Relaxed structures from a DFT study of the aqueous equilibrium [Mn(H2O)6]²⁺ + C6H4N3⁻ ⇌ [Mn(C6H4N3)(H2O)5]⁺ + H2O; ligand, in any protonation state: benzotriazole

They can include metastable forms and fragments. Learned potentials proposed many of the starting structures.

A dissolved species (6 C, 14 H, 1 Mn, 3 N and 5 O atoms, charge +1, sextet), relaxed in B3LYP-D4 in a continuum of water:
29
pbc="F F F"
Mn 0.68 -1.996 -0.413
C -0.267 1.942 0.95
C -0.235 3.092 1.771
C -1.025 4.162 1.386
C -1.839 4.113 0.216
C -1.881 2.993 -0.597
C -1.079 1.893 -0.217
N -0.893 0.669 -0.783
N -0.028 0.037 -0.003
N 0.376 0.746 1.041
H 0.388 3.131 2.667
H -1.031 5.072 1.991
H -2.443 4.987 -0.039
H -2.505 2.957 -1.493
O 2.481 -1.345 -1.564
O -0.993 -3.041 0.629
O 1.74 -1.582 1.537
O -0.662 -1.67 -2.198
O 1.432 -4.014 -0.85
H 2.626 -0.385 -1.584
H 2.53 -1.629 -2.491
H -1.752 -2.471 0.832
H -0.77 -3.475 1.469
H 2.71 -1.585 1.517
H 1.473 -0.639 1.682
H -1.025 -0.774 -1.978
H -1.43 -2.258 -2.275
H 2.391 -4.163 -0.82
H 1.035 -4.768 -0.385

A dissolved species (6 C, 12 H, 1 Mn, 3 N and 4 O atoms, charge +1, sextet), relaxed in B3LYP-D4 in a continuum of water:
26
pbc="F F F"
Mn 1.767 -0.507 0.186
C -2.554 -0.316 0.499
C -3.83 0.226 0.233
C -3.886 1.326 -0.607
C -2.71 1.888 -1.179
C -1.45 1.366 -0.927
C -1.385 0.246 -0.072
N -0.344 -0.508 0.386
N -0.863 -1.46 1.183
N -2.166 -1.377 1.272
H -4.73 -0.208 0.674
H -4.853 1.779 -0.841
H -2.808 2.757 -1.835
H -0.553 1.8 -1.369
O 2.1 1.081 -1.286
O 2.844 -1.795 -1.173
O 1.668 -2.207 1.631
O 2.844 0.621 1.679
H 1.992 -3.072 1.336
H 3.012 1.231 -1.586
H 3.509 1.274 1.406
H 3.311 -2.569 -0.818
H 1.747 1.963 -1.082
H 0.677 -2.28 1.691
H 3.435 -1.408 -1.839
H 3.224 0.15 2.438

A dissolved species (6 C, 14 H, 1 Mn, 3 N and 5 O atoms, charge +1, sextet), relaxed in B3LYP-D4 in a continuum of water:
29
pbc="F F F"
Mn 0.659 -2.017 -0.359
C -0.256 1.945 0.959
C -0.218 3.103 1.768
C -1.034 4.157 1.395
C -1.878 4.086 0.248
C -1.926 2.958 -0.554
C -1.099 1.873 -0.186
N -0.911 0.647 -0.745
N -0.017 0.034 0.017
N 0.405 0.758 1.043
H 0.428 3.158 2.646
H -1.036 5.073 1.992
H -2.501 4.949 0.001
H -2.573 2.905 -1.432
O 2.376 -1.388 -1.642
O -0.918 -3.033 0.847
O 1.78 -1.565 1.546
O -0.873 -1.793 -2
O 1.393 -4.038 -0.811
H 2.41 -0.439 -1.844
H 2.48 -1.836 -2.497
H -1.832 -2.849 0.575
H -0.896 -2.857 1.802
H 2.749 -1.574 1.501
H 1.521 -0.618 1.681
H -1.123 -0.843 -1.873
H -0.557 -1.867 -2.914
H 2.347 -4.17 -0.933
H 1.1 -4.759 -0.23

A dissolved species (6 C, 14 H, 1 Mn, 3 N and 5 O atoms, charge +1, sextet), relaxed in B3LYP-D4 in a continuum of water:
29
pbc="F F F"
Mn 0.457 1.928 0.835
C -0.918 -1.55 -1.23
C -1.701 -2.331 -2.109
C -1.442 -3.691 -2.141
C -0.434 -4.284 -1.326
C 0.34 -3.531 -0.459
C 0.088 -2.141 -0.416
N 0.654 -1.14 0.312
N 0.026 -0.03 -0.049
N -0.917 -0.215 -0.961
H -2.473 -1.878 -2.734
H -2.024 -4.334 -2.807
H -0.273 -5.363 -1.392
H 1.112 -3.986 0.165
O 0.959 3.904 1.657
O -0.981 1.773 2.535
O 1.986 0.655 1.901
O 1.966 2.474 -0.719
O -1.307 2.457 -0.467
H -1.159 3.113 -1.167
H 1.742 -0.24 1.553
H 1.906 3.362 -1.107
H 1.878 4.214 1.603
H -0.758 1.121 3.219
H -1.894 1.567 2.276
H 2.017 1.868 -1.475
H 1.927 0.594 2.867
H 0.67 4.095 2.564
H -1.446 1.591 -0.928

A dissolved species (6 C, 14 H, 1 Mn, 3 N and 5 O atoms, charge +1, sextet), relaxed in B3LYP-D4 in a continuum of water:
29
pbc="F F F"
Mn 0.666 -2.006 -0.378
C -0.266 1.946 0.954
C -0.236 3.099 1.77
C -1.059 4.151 1.404
C -1.903 4.081 0.257
C -1.944 2.957 -0.552
C -1.109 1.876 -0.191
N -0.912 0.654 -0.757
N -0.013 0.042 0.001
N 0.404 0.764 1.031
H 0.411 3.154 2.649
H -1.067 5.063 2.006
H -2.532 4.941 0.015
H -2.59 2.904 -1.43
O 2.394 -1.434 -1.665
O -0.945 -2.998 0.813
O 1.805 -1.546 1.517
O -0.858 -1.776 -2.027
O 1.371 -4.049 -0.775
H 2.457 -0.489 -1.878
H 2.486 -1.895 -2.514
H -1.81 -2.559 0.768
H -0.762 -3.104 1.761
H 2.773 -1.537 1.456
H 1.533 -0.603 1.658
H -1.113 -0.827 -1.894
H -0.537 -1.841 -2.94
H 2.326 -4.208 -0.848
H 1.028 -4.762 -0.211

A dissolved species with 12 outer waters (6 C, 38 H, 1 Mn, 3 N and 17 O atoms, charge +1, sextet), relaxed in B3LYP-D4 in a continuum of water:
65
pbc="F F F"
Mn 0.126 -0.061 -0.507
C -0.197 3.786 1.365
C 0.079 4.767 2.342
C -0.616 5.96 2.245
C -1.569 6.193 1.21
C -1.849 5.239 0.246
C -1.146 4.017 0.335
N -1.184 2.893 -0.433
N -0.309 2.047 0.102
N 0.298 2.532 1.171
H 0.809 4.588 3.134
H -0.437 6.75 2.979
H -2.089 7.154 1.183
H -2.579 5.417 -0.546
O 1.81 0.551 -1.854
O -1.658 -0.885 0.498
O 1.447 0.113 1.355
O -1.245 0.052 -2.316
O 0.933 -2.103 -0.77
H 1.798 1.479 -2.229
H 1.955 -0.04 -2.608
H -2.059 -1.665 0.038
H -1.653 -1.136 1.46
H 2.382 0.073 1.021
H 1.26 1.065 1.575
H -2.138 0.223 -1.936
H -1.068 0.872 -2.833
H 1.899 -2.199 -0.956
H 0.783 -2.699 0.015
O 0.73 -3.712 1.38
H 0.869 -3.089 2.132
H -0.195 -4.04 1.476
O -0.879 -2.697 -2.787
H -0.131 -2.658 -2.149
H -1.094 -1.747 -2.893
O -1.949 -4.273 1.579
H -2.355 -5.137 1.747
H -2.288 -3.97 0.704
O -3.383 0.97 -0.734
H -2.815 1.768 -0.683
H -2.959 0.359 -0.094
O -1.746 -1.854 3.024
H -0.795 -1.829 3.273
H -1.888 -2.763 2.684
O -2.669 -3.083 -0.78
H -3.581 -3.034 -1.103
H -2.086 -3.05 -1.584
O 1.006 -1.737 3.267
H 1.236 -0.996 2.649
H 1.626 -1.687 4.009
O 1.688 3.036 -2.797
H 2.202 3.181 -3.605
H 0.741 3.028 -3.081
O 3.625 -2.636 -0.893
H 4.084 -2.884 -1.71
H 3.554 -3.466 -0.353
O 3.164 -4.772 0.726
H 3.086 -5.629 0.28
H 2.242 -4.526 0.982
O -0.971 2.653 -3.164
H -1.21 2.836 -2.212
H -1.621 3.122 -3.708
O 3.817 -0.02 0.031
H 3.892 -0.974 -0.192
H 3.274 0.326 -0.71

A dissolved species (12 H, 1 Mn and 6 O atoms, charge +2, sextet), relaxed in B3LYP-D4 in a continuum of water:
19
pbc="F F F"
Mn 0.077 0.043 0.017
O -0.318 1.802 -1.261
O -0.713 -1.307 -1.545
O 0.542 -1.692 1.311
O 2.104 -0.147 -0.845
O 0.914 1.381 1.565
O -1.937 0.256 0.902
H 0.166 1.859 -2.101
H 1.205 -2.322 0.985
H 2.717 0.593 -0.701
H 0.539 2.274 1.639
H -1.432 -0.979 -2.109
H -2.576 -0.455 0.735
H -0.2 -2.235 1.624
H -1.242 2.01 -1.478
H 0.957 1.04 2.473
H -1.992 0.439 1.855
H 2.171 -0.36 -1.79
H -0.982 -2.2 -1.273

A dissolved species (14 H, 1 Mn and 7 O atoms, charge +2, sextet), relaxed in B3LYP-D4 in a continuum of water:
22
pbc="F F F"
Mn -0.029 -0.123 0.059
O 1.337 -1.579 -1.099
O 0.603 1.066 -1.805
O -1.506 -1.362 -1.083
O 1.113 -1.364 1.639
O -1.477 -0.47 1.795
O 0.992 1.536 1.165
O -1.713 1.483 -0.167
H 2.277 -1.584 -0.861
H 1.322 -1.482 -2.064
H 0.443 2.022 -1.765
H 1.531 0.973 -2.073
H -2.398 -0.987 -1.157
H -1.262 -1.629 -1.983
H 1.028 -1.048 2.553
H 2.064 -1.502 1.508
H -1.55 -1.373 2.142
H -2.385 -0.198 1.588
H 1.318 2.279 0.634
H 1.736 1.274 1.731
H -1.895 1.764 -1.077
H -1.549 2.305 0.321

A dissolved species (10 H, 1 Mn and 5 O atoms, charge +2, sextet), relaxed in B3LYP-D4 in a continuum of water:
16
pbc="F F F"
Mn -0.001 -0.031 -0.08
O -0.192 -0.691 1.951
O 0.187 2.052 -0.553
O -2.154 0.13 -0.347
O 2.173 -0.151 -0.019
O 0.008 -1.585 -1.563
H -0.555 2.66 -0.399
H 2.577 -1.013 0.175
H -0.742 -1.655 -2.177
H 0.558 -0.6 2.561
H -2.674 -0.69 -0.374
H 0.807 -1.722 -2.099
H -2.644 0.731 0.238
H 0.992 2.538 -0.309
H 2.648 0.491 0.534
H -0.987 -0.463 2.461

A dissolved species (12 H, 1 Mn and 6 O atoms, charge +2, sextet), relaxed in B3LYP-D4 in a continuum of water:
19
pbc="F F F"
Mn 0.011 0.015 0.043
O 1.764 1.094 0.862
O -0.687 -0.315 2.118
O -0.954 2.001 -0.045
O 1.027 -1.939 0.255
O 0.801 0.053 -2.024
O -1.855 -0.786 -0.836
H 2.206 1.727 0.273
H -1.13 0.43 2.555
H -2.592 -0.963 -0.229
H -1.572 2.178 -0.773
H 0.351 0.634 -2.66
H 1.074 -2.513 -0.526
H 1.748 0.239 -2.13
H 0.747 -2.515 0.985
H -0.382 2.784 0.01
H -1.254 -1.087 2.283
H -1.778 -1.58 -1.389
H 2.475 0.544 1.229

A dissolved species with 12 outer waters (36 H, 1 Mn and 18 O atoms, charge +2, sextet), relaxed in B3LYP-D4 in a continuum of water:
55
pbc="F F F"
Mn 0.749 0.002 0.547
O 2.594 0.925 1.35
O 0.196 -0.451 2.64
O -0.269 2.009 0.565
O 1.703 -2.02 0.472
O 1.527 0.448 -1.528
O -1.172 -0.7 -0.329
H 3.061 1.44 0.654
H -0.465 0.229 2.914
H -1.55 0.021 -0.895
H -0.909 2.033 -0.19
H 0.913 0.791 -2.219
H 1.938 -2.205 -0.472
H 2.241 1.123 -1.455
H 1.096 -2.763 0.721
H 0.317 2.793 0.452
H -0.277 -1.306 2.772
H -1.095 -1.517 -0.884
H 3.212 0.209 1.637
O 1.426 4.165 0.145
H 1.697 4.628 0.955
H 1.039 4.854 -0.419
O -1.817 1.433 2.848
H -2.418 0.759 2.466
H -1.365 1.818 2.066
O 3.298 2.417 -0.847
H 4.123 2.782 -1.201
H 2.734 3.183 -0.588
O -1.47 -2.661 2.847
H -2.214 -2.104 2.508
H -1.76 -3.029 3.695
O -0.089 1.414 -3.565
H 0.267 2.209 -3.993
H -0.226 0.778 -4.285
O -0.72 -3.052 -1.598
H -0.586 -3.548 -0.755
H -1.414 -3.524 -2.084
O 1.905 -2.243 -2.253
H 1.834 -1.265 -2.198
H 0.975 -2.556 -2.226
O -3.062 -0.815 1.654
H -2.461 -0.807 0.868
H -3.957 -0.948 1.307
O -0.125 -3.979 0.913
H -0.68 -3.62 1.652
H 0.135 -4.875 1.174
O -1.93 1.572 -1.533
H -2.849 1.88 -1.719
H -1.419 1.621 -2.37
O -4.494 2.427 -2.021
H -5.152 1.718 -1.945
H -4.792 3.103 -1.393
O 3.874 -1.393 2.049
H 3.172 -1.794 1.485
H 4.71 -1.608 1.609

A dissolved species with 12 outer waters (38 H, 1 Mn and 19 O atoms, charge +2, sextet), relaxed in B3LYP-D4 in a continuum of water:
58
pbc="F F F"
Mn -0.26 -0.457 -0.107
O 0.75 -2.341 -1.105
O -0.204 0.057 -2.348
O -1.975 -1.873 -0.523
O 1.371 -1.233 1.358
O -1.284 -0.544 1.982
O 1.192 1.303 0.02
O -1.9 1.234 -0.201
H 1.736 -2.295 -1.078
H 0.502 -2.483 -2.031
H -0.498 0.974 -2.551
H 0.666 -0.063 -2.812
H -2.82 -1.522 -0.176
H -2.096 -1.993 -1.494
H 1.665 -0.507 1.947
H 2.177 -1.51 0.873
H -1.138 -1.453 2.366
H -2.251 -0.481 1.843
H 0.866 2.199 -0.237
H 1.526 1.398 0.945
H -1.878 1.703 -1.062
H -1.775 1.951 0.468
O 0.198 3.806 -0.509
H 0.773 4.582 -0.444
H -0.377 3.811 0.294
O 1.955 1.168 2.631
H 2.711 1.548 3.102
H 1.141 1.411 3.136
O -0.987 -3.06 2.88
H -0.325 -3.149 3.582
H -0.61 -3.549 2.105
O 3.456 0.644 -1.359
H 2.672 0.978 -0.851
H 4.15 1.314 -1.274
O 2.176 -0.21 -3.614
H 2.761 0.098 -2.881
H 2.42 -1.137 -3.76
O -0.565 1.571 3.507
H -0.875 0.742 3.053
H -0.91 1.536 4.412
O -0.055 -4.345 0.65
H 0.727 -4.893 0.815
H 0.242 -3.664 0.002
O -1.84 -1.94 -3.257
H -1.276 -1.146 -3.088
H -2.59 -1.617 -3.779
O -1.2 2.6 -2.507
H -0.691 3.228 -1.943
H -1.667 3.126 -3.173
O -1.46 3.278 1.594
H -2.228 3.796 1.878
H -1.156 2.77 2.389
O 3.342 -1.916 -0.482
H 3.596 -1.02 -0.812
H 4.139 -2.465 -0.498
O -3.852 -0.32 0.825
H -4.777 -0.059 0.94
H -3.395 0.42 0.361

A dissolved species (6 C, 14 H, 1 Mn, 3 N and 5 O atoms, charge +1, sextet), relaxed in B3LYP-D4 in a continuum of water:
29
pbc="F F F"
Mn 0.097 -2.073 -0.563
C -0.743 1.881 0.822
C -1.477 2.943 1.395
C -0.835 4.166 1.501
C 0.506 4.352 1.052
C 1.237 3.321 0.488
C 0.595 2.067 0.374
N 1.021 0.873 -0.121
N 0.003 0.036 0.022
N -1.07 0.582 0.577
H -2.504 2.802 1.739
H -1.364 5.016 1.938
H 0.962 5.339 1.16
H 2.264 3.464 0.145
O 2.206 -1.425 -1.042
O -0.621 -1.685 -2.64
O -1.961 -2.006 0.362
O 0.837 -2.864 1.388
O 0.161 -4.16 -1.243
H 2.14 -0.457 -0.841
H -2.712 -2.218 -0.214
H 1.723 -2.568 1.653
H -1.313 -2.269 -2.992
H 0.696 -4.783 -0.725
H 2.483 -1.487 -1.97
H 0.269 -2.684 2.155
H -2.03 -1.036 0.558
H 0.369 -4.345 -2.174
H -0.94 -0.782 -2.805

A dissolved species (6 C, 16 H, 1 Mn, 3 N and 6 O atoms, charge +1, sextet), relaxed in B3LYP-D4 in a continuum of water:
32
pbc="F F F"
Mn -0.495 0.072 -1.844
C 0.069 -0.331 2.463
C -0.248 -0.644 3.804
C 0.735 -0.415 4.752
C 2.012 0.113 4.399
C 2.336 0.424 3.089
C 1.342 0.195 2.111
N 1.332 0.388 0.764
N 0.137 0.003 0.34
N -0.65 -0.433 1.312
H -1.225 -1.048 4.076
H 0.534 -0.642 5.802
H 2.75 0.273 5.189
H 3.314 0.827 2.819
O -0.93 2.263 -1.755
O -2.28 0.063 -3.319
O 1.76 0.825 -1.82
O 0.356 -0.059 -3.994
O -0.078 -2.127 -1.885
O -2.473 -0.438 -0.623
H -1.865 2.506 -1.66
H -0.466 2.751 -1.056
H -2.197 0.623 -4.107
H -3.12 0.32 -2.908
H 1.862 1.744 -2.109
H 1.921 0.827 -0.838
H 1.312 -0.222 -3.983
H -0.016 -0.734 -4.583
H -0.318 -2.614 -2.689
H -0.441 -2.646 -1.15
H -2.895 -1.274 -0.874
H -2.076 -0.59 0.276

A dissolved species (6 C, 12 H, 1 Mn, 3 N and 4 O atoms, charge +1, sextet), relaxed in B3LYP-D4 in a continuum of water:
26
pbc="F F F"
Mn -0.614 -2.213 0.226
C 0.372 1.888 0.509
C 0.563 3.157 1.101
C 1.001 4.177 0.274
C 1.252 3.964 -1.115
C 1.07 2.728 -1.709
C 0.622 1.676 -0.877
N 0.348 0.37 -1.14
N -0.038 -0.156 0.015
N -0.042 0.701 1.027
H 0.371 3.32 2.164
H 1.161 5.175 0.688
H 1.597 4.807 -1.719
H 1.262 2.566 -2.772
O -2.604 -2.925 -0.098
O 0.765 -3.749 0.787
O -1.021 -1.524 2.296
O -0.036 -2.234 -1.915
H -2.767 -3.61 -0.768
H -3.15 -3.164 0.67
H 1.056 -4.39 0.117
H 0.612 -4.26 1.6
H -0.69 -0.592 2.255
H -0.549 -1.952 3.028
H 0.161 -1.275 -2.07
H -0.703 -2.486 -2.573

A dissolved species (6 C, 14 H, 1 Mn, 3 N and 5 O atoms, charge +1, sextet), relaxed in B3LYP-D4 in a continuum of water:
29
pbc="F F F"
Mn 0.657 0.746 1.478
C -0.876 -0.779 -2.462
C -1.418 -1.776 -3.291
C -1.681 -2.992 -2.679
C -1.419 -3.218 -1.299
C -0.886 -2.233 -0.484
C -0.614 -0.992 -1.091
N -0.094 0.177 -0.591
N -0.026 1.056 -1.546
N -0.484 0.512 -2.667
H -1.616 -1.599 -4.348
H -2.103 -3.806 -3.273
H -1.648 -4.198 -0.876
H -0.682 -2.397 0.574
O 2.745 0.098 0.832
O 0.175 -0.877 2.565
O 1.254 2.685 0.348
O -1.291 1.889 1.846
O 1.639 1.859 3.223
H 3.374 0.818 0.668
H 0.846 3.497 0.688
H 0.478 -0.864 3.484
H 1.999 2.735 3.009
H -1.746 1.663 2.674
H -0.506 1.064 -3.525
H -1.215 2.856 1.856
H 1.058 2.007 3.987
H 3.197 -0.498 1.45
H 0.885 2.566 -0.55

A dissolved species with 12 outer waters (6 C, 38 H, 1 Mn, 3 N and 17 O atoms, charge +1, sextet), relaxed in B3LYP-D4 in a continuum of water:
65
pbc="F F F"
Mn -0.279 -0.958 -0.419
C -0.915 3.325 -0.366
C -1.503 4.567 -0.69
C -1.046 5.674 0.004
C -0.027 5.573 0.997
C 0.559 4.361 1.32
C 0.101 3.225 0.618
N 0.457 1.913 0.686
N -0.288 1.267 -0.191
N -1.124 2.068 -0.848
H -2.283 4.645 -1.451
H -1.472 6.657 -0.21
H 0.294 6.482 1.513
H 1.34 4.282 2.079
O 1.756 -0.908 -1.304
O -1.023 -0.881 -2.519
O -2.386 -0.789 0.378
O 0.66 -1.605 1.47
O -0.689 -3.216 -0.583
H 2.505 -0.867 -0.649
H -2.755 -1.674 0.614
H 1.22 -0.891 1.877
H -0.986 -1.755 -2.965
H 0.105 -3.685 -0.233
H 1.887 -0.128 -1.91
H 0.016 -1.887 2.166
H -2.95 -0.393 -0.326
H -0.745 -3.473 -1.531
H -1.945 -0.556 -2.552
O -2.804 -3.359 1.216
H -2.084 -3.517 0.567
H -2.328 -3.116 2.039
O 2.223 1.507 4.805
H 1.451 1.23 5.325
H 2.985 1.218 5.331
O 3.796 -0.762 0.461
H 3.324 -0.309 1.203
H 4.008 -1.646 0.798
O -0.429 2.013 -3.635
H -0.789 1.198 -4.018
H -0.788 2.019 -2.719
O -0.415 -3.456 -3.302
H -0.664 -4.127 -3.954
H 0.563 -3.524 -3.176
O 2.172 -3.347 -2.405
H 2.085 -2.405 -2.108
H 2.975 -3.379 -2.947
O 2.103 1.251 -2.865
H 1.224 1.547 -3.211
H 2.648 1.093 -3.651
O -3.267 0.586 -1.8
H -2.597 1.273 -1.536
H -4.074 1.061 -2.047
O 1.783 -3.984 0.403
H 2.145 -3.795 -0.486
H 1.648 -3.109 0.824
O -1.281 -2.218 3.29
H -1.628 -1.292 3.336
H -1.072 -2.48 4.199
O 2.162 0.473 2.231
H 2.198 0.82 3.151
H 1.57 1.089 1.703
O -2.098 0.35 2.864
H -2.953 0.649 3.208
H -2.275 0.079 1.932

A dissolved species with 12 outer waters (6 C, 40 H, 1 Mn, 3 N and 18 O atoms, charge +1, sextet), relaxed in B3LYP-D4 in a continuum of water:
68
pbc="F F F"
Mn -0.37 0.019 -0.537
C -0.154 -0.457 3.835
C -0.437 -0.98 5.115
C 0.333 -0.51 6.167
C 1.362 0.456 5.971
C 1.649 0.976 4.719
C 0.873 0.502 3.64
N 0.893 0.793 2.308
N -0.052 0.054 1.744
N -0.705 -0.704 2.612
H -1.226 -1.719 5.265
H 0.152 -0.885 7.177
H 1.938 0.792 6.838
H 2.437 1.716 4.569
O -0.89 2.158 -0.661
O -1.918 -0.615 -2.174
O 1.878 0.671 -0.238
O 0.651 -0.047 -2.681
O 0.022 -2.139 -0.348
O -2.644 -0.108 0.562
H -1.847 2.319 -0.466
H -0.364 2.7 -0.015
H -2.494 0.112 -2.514
H -2.511 -1.301 -1.81
H 2.123 1.533 -0.653
H 1.88 0.843 0.73
H 1.389 -0.7 -2.791
H -0.116 -0.439 -3.132
H 0.114 -2.678 -1.178
H -0.629 -2.605 0.229
H -3.084 -0.914 0.213
H -2.426 -0.308 1.49
O 0.464 -3.559 -2.588
H -0.174 -3.355 -3.289
H 1.278 -3.054 -2.827
O -1.716 -3.064 1.532
H -1.43 -2.257 2.043
H -1.428 -3.832 2.047
O 0.783 3.439 1.036
H 1.471 3.452 0.341
H 0.958 2.623 1.554
O 1.41 2.353 -3.714
H 1.174 1.435 -3.425
H 1.972 2.254 -4.497
O -3.606 2.266 -0.383
H -3.459 1.389 0.039
H -3.699 2.059 -1.338
O 2.439 3.136 -1.297
H 3.38 3.354 -1.366
H 2.132 2.968 -2.223
O 3.749 -1.322 -0.54
H 3.364 -1.916 0.143
H 3.174 -0.524 -0.461
O -3.379 -2.503 -0.608
H -2.903 -2.925 0.142
H -4.28 -2.859 -0.595
O 2.627 -1.912 -2.902
H 3.136 -1.775 -2.054
H 3.272 -1.875 -3.624
O -3.29 1.571 -3.094
H -2.553 2.197 -3.314
H -3.871 1.546 -3.868
O -1.167 3.278 -3.19
H -0.328 3.037 -3.636
H -1.002 2.989 -2.264
O 2.176 -2.656 1.355
H 2.093 -2.04 2.099
H 1.405 -2.452 0.777
